Relaxed structures: Pm-3m Pd3Sn(111) on R-3m B13C2(0001)

1 cell of Pd3Sn(111) on 1 of B13C2(0001), with [01-1] along [11-20]; the film is strained by −0.1% and −0.1% in the plane and +0.2% along its normal. The learned potential PET-MAD placed the film on the substrate, for up to three pairs of terminations. DFT then relaxed up to 6 Å on each side of the interface, with the rest of the substrate held and the rest of the film rigid, and the same atoms of each slab alone.

The interface (39 B, 6 C, 15 Pd and 5 Sn atoms), relaxed in r2SCAN+rVV10:
65
Lattice="5.6441 0 0 -2.822 4.8879 0 0 0 35.84" pbc="T T F"
B -0.815 2.797 6.924
B 0.816 2.796 6.923
B 0.001 4.207 6.935
C -0.001 0.007 7.723
B 0.001 1.542 7.83
B -1.491 4.125 7.837
B 1.492 4.125 7.834
B 2.821 0.084 8.475
B 1.478 2.41 8.462
B 4.166 2.413 8.463
C 2.823 1.639 8.789
B 0 2.2 9.52
B -0.918 3.792 9.522
B 0.917 3.79 9.523
B 2.822 1.654 10.232
B 0 1.054 10.841
B -1.91 4.363 10.84
B 1.911 4.362 10.842
C 2.822 1.629 11.647
B 1.454 0.84 11.923
B 4.19 0.84 11.923
B 2.822 3.209 11.923
B 0 1.679 12.524
B -1.368 4.048 12.524
B 1.368 4.048 12.524
C 0 3.259 12.8
B 0.904 0.523 13.603
B 4.74 0.522 13.585
B 2.821 3.844 13.604
B 0.048 3.231 14.221
B 3.713 1.115 14.848
B 1.908 1.088 14.922
B 2.834 2.691 14.921
C 0.05 3.23 15.67
B -1.338 2.485 15.93
B 0.001 4.804 15.93
B 1.399 2.45 16.038
B 4.336 0.755 16.434
B 1.377 0.748 16.627
B 2.863 3.321 16.627
C -2.803 4.877 16.989
B 2.901 0.546 17.576
B 2.069 2.064 17.606
B 3.8 2.102 17.576
B 4.674 0.56 18.123
Pd -0.918 2.193 19.558
Pd 0.464 4.587 19.558
Pd 1.848 2.192 19.705
Sn -2.279 4.575 19.778
Sn 3.31 1.349 22.036
Pd 0.465 1.355 21.997
Pd -0.914 3.787 21.983
Pd 1.882 3.809 21.997
Pd 1.887 0.54 24.307
Pd 4.709 0.54 24.307
Sn 0.476 2.984 24.307
Pd 3.298 2.984 24.307
Pd -0.944 2.163 26.594
Pd 1.893 2.168 26.589
Sn -2.343 4.616 26.611
Pd 0.471 4.62 26.59
Pd 0.474 1.352 28.843
Pd -0.937 3.801 28.845
Pd 1.895 3.802 28.838
Sn 3.295 1.352 28.936

The strained slab of Pm-3m Pd3Sn(111) alone (15 Pd and 5 Sn atoms), relaxed in r2SCAN+rVV10:
20
Lattice="5.6441 0 0 -2.822 4.8879 0 0 0 22.4" pbc="T T F"
Sn -2.304 4.596 6.626
Pd -0.897 2.153 6.655
Pd 1.923 2.156 6.655
Pd 0.513 4.598 6.655
Pd 0.508 1.342 8.916
Sn 3.332 1.342 8.898
Pd -0.9 3.785 8.916
Pd 1.92 3.789 8.915
Pd 1.92 0.527 11.2
Pd 4.742 0.527 11.2
Sn 0.509 2.971 11.2
Pd 3.331 2.971 11.2
Pd -0.911 2.15 13.487
Pd 1.926 2.155 13.482
Sn -2.31 4.603 13.504
Pd 0.505 4.607 13.484
Pd 0.507 1.339 15.736
Pd -0.904 3.788 15.738
Pd 1.928 3.788 15.731
Sn 3.328 1.338 15.829

The interface (39 B, 6 C, 15 Pd and 5 Sn atoms), relaxed in r2SCAN+rVV10:
65
Lattice="5.6441 0 0 -2.822 4.8879 0 0 0 35.84" pbc="T T F"
B -1.826 4.305 6.747
B -1.056 2.873 7.211
B -0.195 4.368 7.206
B 0.608 2.909 7.272
C 5.623 0.011 7.731
B -0.121 1.576 8.084
B 1.394 4.205 8.087
B -1.551 4.153 8.452
B 1.381 2.46 8.716
B 2.794 0.115 8.872
B 4.121 2.409 8.873
C 2.718 1.69 9.115
B -0.035 2.196 9.835
B 0.902 3.821 9.836
B -0.895 3.775 9.938
B 2.723 1.7 10.558
B 0 1.031 11.183
B -1.929 4.372 11.183
B 1.929 4.372 11.183
C 2.822 1.629 11.975
B 1.454 0.84 12.251
B 4.19 0.84 12.251
B 2.822 3.209 12.251
B 0 1.679 12.852
B -1.368 4.048 12.852
B 1.368 4.048 12.852
C 0 3.259 13.128
B 0.902 0.525 13.928
B 4.731 0.527 13.927
B 2.818 3.845 13.929
B -0.003 3.261 14.556
B 1.912 1.105 15.234
B 3.737 1.102 15.239
B 2.822 2.682 15.234
C -0.003 3.26 15.999
B -1.355 2.478 16.295
B 1.35 2.48 16.293
B -0.001 4.823 16.295
B 1.335 0.772 16.912
B 4.304 0.774 16.915
B 2.822 3.347 16.913
C -0.001 0.002 17.214
B 2.82 0.644 17.883
B 1.963 2.126 17.877
B 3.674 2.124 17.884
Sn -2.81 4.886 19.527
Pd -1.384 2.452 19.89
Pd 1.409 2.451 19.892
Pd 0.011 4.871 19.892
Pd 0.021 1.6 22.159
Sn 2.844 1.625 22.194
Pd -1.4 4.074 22.171
Pd 1.453 4.081 22.159
Pd 1.431 0.811 24.459
Pd 4.253 0.811 24.459
Sn 0.019 3.255 24.459
Pd 2.842 3.255 24.459
Pd 2.837 0.003 26.743
Pd -1.401 2.433 26.746
Pd 1.436 2.439 26.741
Sn -2.799 4.886 26.763
Pd 0.018 1.622 28.994
Pd -1.394 4.072 28.997
Pd 1.438 4.072 28.99
Sn 2.839 1.622 29.088

The interface (39 B, 6 C, 15 Pd and 5 Sn atoms), relaxed in r2SCAN+rVV10:
65
Lattice="5.6441 0 0 -2.822 4.8879 0 0 0 35.84" pbc="T T F"
C 2.825 4.881 7.009
B 0.002 1.476 7.329
B -1.534 4.137 7.321
B 1.543 4.139 7.33
B 2.824 0.022 7.785
C 2.826 1.62 7.803
B 1.439 2.423 7.79
B 4.212 2.425 7.783
B -0.001 2.237 8.841
B -0.881 3.76 8.839
B 0.88 3.76 8.841
B 2.814 1.642 9.273
B 0.001 1.02 10.072
B -1.933 4.378 10.07
B 1.938 4.378 10.07
C 2.821 1.63 10.739
B 1.454 0.84 11.114
B 4.19 0.84 11.114
B 2.822 3.209 11.114
B 0 1.679 11.715
B -1.368 4.048 11.715
B 1.368 4.048 11.715
C 0 3.259 11.991
B 0.893 0.515 12.783
B 4.751 0.515 12.783
B 2.822 3.857 12.783
B 0 3.259 13.428
B 1.912 1.103 14.098
B 3.73 1.104 14.098
B 2.822 2.679 14.097
C -0.001 3.259 14.862
B -1.37 2.469 15.134
B 1.367 2.468 15.133
B -0.001 4.839 15.135
B 1.342 0.775 15.794
B 4.301 0.775 15.796
B 2.822 3.337 15.794
C 2.821 4.887 16.304
B 2.82 0.614 16.769
B 1.942 2.137 16.766
B 3.7 2.138 16.768
B 5.643 0 17.859
B -0.862 2.758 17.881
B 0.867 2.758 17.887
B 0.002 4.255 17.882
Pd 0.003 1.574 19.492
Pd -1.452 4.096 19.498
Pd 1.459 4.097 19.493
Sn 2.825 1.627 19.683
Pd 1.403 0.811 21.916
Pd 4.245 0.807 21.915
Pd 2.821 3.266 21.916
Sn -0.002 3.259 21.981
Pd 2.817 0.002 24.237
Sn 5.639 0.002 24.237
Pd 1.406 2.446 24.237
Pd 4.228 2.446 24.237
Pd -0.01 1.637 26.521
Sn 2.82 1.633 26.542
Pd -1.411 4.074 26.519
Pd 1.396 4.068 26.524
Pd 1.413 0.819 28.769
Pd 4.226 0.819 28.775
Pd 2.815 3.257 28.773
Sn -0.008 3.257 28.866
